Relaxed structures: F-43m ZnS(111)A on P63/m Si3N4(0001)

4 cells of ZnS(111)A on 1 of Si3N4(0001), with [1-10] along [11-20]; the film is strained by +0.0% and +0.0% in the plane and +0.0% along its normal. The learned potential PET-MAD placed the film on the substrate, for up to three pairs of terminations. DFT then relaxed up to 6 Å on each side of the interface, with the rest of the substrate held and the rest of the film rigid, and the same atoms of each slab alone.

The strained slab of F-43m ZnS(111)A alone (32 S and 32 Zn atoms), relaxed in r2SCAN+rVV10:
64
Lattice="7.5971 0 0 -3.7985 6.5793 0 0 0 36" pbc="T T F"
Zn 1.781 1.041 6.554
Zn 5.813 1.038 6.556
S -0.003 2.371 6.618
Zn 3.791 4.532 6.555
S -1.759 5.407 6.613
S 1.747 5.409 6.614
S 3.796 2.202 6.66
Zn -0.002 2.24 8.934
Zn -1.865 5.465 8.931
Zn 1.859 5.467 8.932
Zn 3.797 2.2 9.037
S 1.882 1.092 9.761
S 5.71 1.094 9.762
S -0.003 4.391 9.798
S 3.795 4.41 9.761
Zn 1.899 1.098 12.092
Zn 5.697 1.098 12.092
Zn -0.001 4.388 12.092
Zn 3.798 4.388 12.092
S -0.001 0.002 12.867
S 3.798 0.002 12.867
S -1.9 3.291 12.867
S 1.898 3.291 12.867
Zn -0.001 0.002 15.194
Zn 3.798 0.002 15.194
Zn -1.9 3.291 15.194
Zn 1.898 3.291 15.194
S -0.001 2.195 15.969
S 3.798 2.195 15.969
S -1.9 5.484 15.969
S 1.899 5.484 15.969
Zn -0.001 2.195 18.296
Zn 3.798 2.195 18.296
Zn -1.9 5.484 18.296
Zn 1.899 5.484 18.296
S 1.899 1.098 19.071
S 5.697 1.098 19.071
S -0.001 4.388 19.071
S 3.798 4.388 19.071
Zn 1.899 1.098 21.398
Zn 5.697 1.098 21.398
Zn -0.001 4.388 21.398
Zn 3.798 4.388 21.398
S -0.001 0.002 22.173
S 3.798 0.002 22.173
S -1.9 3.291 22.173
S 1.898 3.291 22.173
Zn 3.798 0.003 24.531
Zn 1.985 3.344 24.491
Zn 5.611 3.344 24.492
Zn 3.799 6.483 24.49
S 0 2.197 24.905
S 3.798 2.191 25.376
S -1.895 5.489 25.377
S 1.895 5.489 25.375
Zn 0 2.189 27.075
Zn 3.798 2.319 27.781
Zn -2.004 5.428 27.785
Zn 2.003 5.425 27.783
S 1.8 1.16 28.394
S 5.796 1.157 28.394
S -0.001 4.274 28.39
S 3.797 4.39 28.689
Zn -0.003 2.201 29.446

The interface (52 N, 32 S, 39 Si and 32 Zn atoms), relaxed in r2SCAN+rVV10:
155
Lattice="7.5971 0 0 -3.7985 6.5793 0 0 0 56" pbc="T T F"
N -0.004 4.39 6.686
N 5.223 0.261 6.879
N 1.411 1.934 6.886
N 4.756 4.396 6.883
Si 1.431 5.266 7.15
Si 0.042 2.711 7.152
Si -1.481 5.187 7.155
Si 5.189 1.179 8.284
Si 2.226 1.498 8.286
N 3.799 2.194 8.342
Si 3.978 3.906 8.287
N -1.04 2.274 8.382
N 2.345 4.546 8.383
N -1.315 6.343 8.385
N 5.251 0.237 9.805
N 1.377 1.915 9.805
N -0.002 4.386 9.803
N 4.764 4.431 9.806
Si -0.185 2.654 9.857
Si 1.59 5.095 9.859
Si -1.41 5.412 9.859
Si 5.178 1.157 11.268
Si 2.211 1.518 11.268
N -1.023 2.185 11.282
N 3.799 2.193 11.272
Si 4.006 3.905 11.268
N 2.416 4.599 11.282
N -1.394 6.373 11.283
N 5.205 0.201 12.724
N 1.37 1.972 12.724
Si -0.215 2.672 12.724
N 0 4.386 12.724
N 4.821 4.407 12.724
Si 1.592 5.057 12.724
Si -1.377 5.43 12.724
Si 5.176 1.149 14.175
Si 2.206 1.522 14.175
N -1.022 2.172 14.175
N 3.799 2.193 14.175
Si 4.014 3.907 14.175
N 2.428 4.608 14.175
N -1.406 6.378 14.175
N 5.205 0.201 15.627
N 1.37 1.972 15.627
Si -0.215 2.672 15.627
N 0 4.386 15.627
N 4.821 4.407 15.627
Si 1.592 5.057 15.627
Si -1.377 5.43 15.627
Si 5.176 1.149 17.078
Si 2.206 1.522 17.078
N -1.022 2.172 17.078
N 3.799 2.193 17.078
Si 4.014 3.907 17.078
N 2.428 4.608 17.078
N -1.406 6.378 17.078
N 5.205 0.201 18.529
N 1.37 1.972 18.529
Si -0.215 2.672 18.529
N 0 4.386 18.529
N 4.821 4.407 18.529
Si 1.592 5.057 18.529
Si -1.377 5.43 18.529
N -1.031 2.174 19.948
Si 5.169 1.143 20.003
Si 2.224 1.525 19.963
N 3.805 2.204 20
Si 4.003 3.926 19.989
N 2.411 4.628 20.01
N -1.381 6.376 19.97
N 1.377 2.025 21.371
Si -0.22 2.663 21.369
N 4.817 4.428 21.421
Si -1.379 5.446 21.427
N 5.176 0.22 21.48
Si 1.638 5.092 21.514
N 0.015 4.384 21.604
N -1.112 2.195 22.734
N -1.388 6.488 22.801
Si 2.146 1.64 22.863
Si 4.099 3.899 22.942
Si 5.128 1.155 22.984
N 3.748 2.225 23.009
N 2.52 4.691 22.974
Si -0.564 3.206 24.003
N -2.222 4.122 24.137
N 1.079 2.079 24.199
Si -1.42 5.631 24.278
N 5.27 0.346 24.478
Si 1.85 5.226 24.549
N 0.077 4.675 24.73
S 0.956 0.588 25.1
Zn 5.072 1.025 26.361
Zn 3.057 4.479 26.463
Zn -0.425 4.456 26.954
Zn 1.389 1.116 27.265
S 3.32 2.297 27.411
S -0.649 2.225 27.484
S -2.502 5.372 27.567
S 1.338 5.652 27.7
Zn -0.614 2.263 29.841
Zn 3.246 2.281 29.767
Zn -2.497 5.502 29.888
Zn 1.29 5.582 29.977
S 3.167 0.101 30.648
S 1.317 3.342 30.61
S 7.026 0.078 30.654
S 5.106 3.331 30.665
Zn 3.203 0.067 32.969
Zn 7.002 0.067 32.969
Zn 1.304 3.357 32.969
Zn 5.103 3.357 32.969
S 1.304 1.164 33.745
S 5.103 1.164 33.745
S -0.595 4.453 33.745
S 3.203 4.453 33.745
Zn 1.304 1.164 36.071
Zn 5.103 1.164 36.071
Zn -0.595 4.453 36.071
Zn 3.203 4.453 36.071
S -0.595 2.26 36.847
S 3.203 2.26 36.847
S -2.494 5.55 36.847
S 1.304 5.55 36.847
Zn -0.595 2.26 39.173
Zn 3.203 2.26 39.173
Zn -2.494 5.55 39.173
Zn 1.304 5.55 39.173
S 3.203 0.067 39.949
S 7.002 0.067 39.949
S 1.304 3.357 39.949
S 5.103 3.357 39.949
Zn 3.203 0.067 42.275
Zn 7.002 0.067 42.275
Zn 1.304 3.357 42.275
Zn 5.103 3.357 42.275
S 1.304 1.164 43.051
S 5.103 1.164 43.051
S -0.595 4.453 43.051
S 3.203 4.453 43.051
Zn 5.101 1.144 45.381
Zn 1.301 1.163 45.368
Zn -0.578 4.464 45.38
Zn 3.183 4.463 45.38
S 1.303 5.551 46.134
S -0.611 2.269 46.16
S 3.215 2.268 46.16
S -2.497 5.532 46.159
Zn -0.216 2.042 48.424
Zn 2.816 2.041 48.425
Zn -2.499 5.996 48.423
Zn 1.299 5.554 48.48
S 3.233 0.051 49.356
S 6.965 0.051 49.354
S 1.301 3.4 49.354

The strained slab of F-43m ZnS(111)A alone (32 S and 32 Zn atoms), relaxed in r2SCAN+rVV10:
64
Lattice="7.5971 0 0 -3.7985 6.5793 0 0 0 38.4" pbc="T T F"
S 7.001 0.074 7.076
Zn 1.07 1.035 8.518
Zn 5.335 1.036 8.517
Zn 3.203 4.73 8.517
S 3.202 2.267 8.991
Zn -0.596 4.46 9.407
S -0.596 2.269 9.632
S -2.494 5.555 9.632
S 1.302 5.555 9.632
Zn 3.202 2.266 11.451
Zn -0.596 2.279 11.941
Zn -2.484 5.549 11.941
Zn 1.292 5.549 11.94
S 3.202 0.147 12.578
S 7.001 0.073 12.636
S 1.368 3.325 12.577
S 5.037 3.325 12.578
Zn 3.202 0.072 14.918
Zn 7 0.072 14.918
Zn 1.303 3.361 14.918
Zn 5.101 3.361 14.918
S 1.302 1.168 15.693
S 5.101 1.168 15.693
S -0.597 4.458 15.693
S 3.202 4.458 15.693
Zn 1.302 1.168 18.02
Zn 5.101 1.168 18.02
Zn -0.597 4.458 18.02
Zn 3.202 4.458 18.02
S -0.597 2.265 18.795
S 3.202 2.265 18.795
S -2.496 5.554 18.795
S 1.302 5.554 18.795
Zn -0.597 2.265 21.122
Zn 3.202 2.265 21.122
Zn -2.496 5.554 21.122
Zn 1.302 5.554 21.122
S 3.202 0.072 21.897
S 7 0.072 21.897
S 1.303 3.361 21.897
S 5.101 3.361 21.897
Zn 3.202 0.072 24.224
Zn 7 0.072 24.224
Zn 1.303 3.361 24.224
Zn 5.101 3.361 24.224
S 1.302 1.168 24.999
S 5.101 1.168 24.999
S -0.597 4.458 24.999
S 3.202 4.458 24.999
Zn 5.099 1.149 27.329
Zn 1.3 1.167 27.316
Zn -0.58 4.469 27.328
Zn 3.181 4.467 27.329
S -0.612 2.274 28.108
S 3.213 2.272 28.108
S -2.498 5.537 28.108
S 1.301 5.556 28.082
Zn -0.218 2.046 30.372
Zn 2.814 2.046 30.373
Zn 1.298 5.559 30.428
Zn -2.5 6 30.371
S 3.232 0.055 31.305
S 6.964 0.056 31.302
S 1.299 3.404 31.302
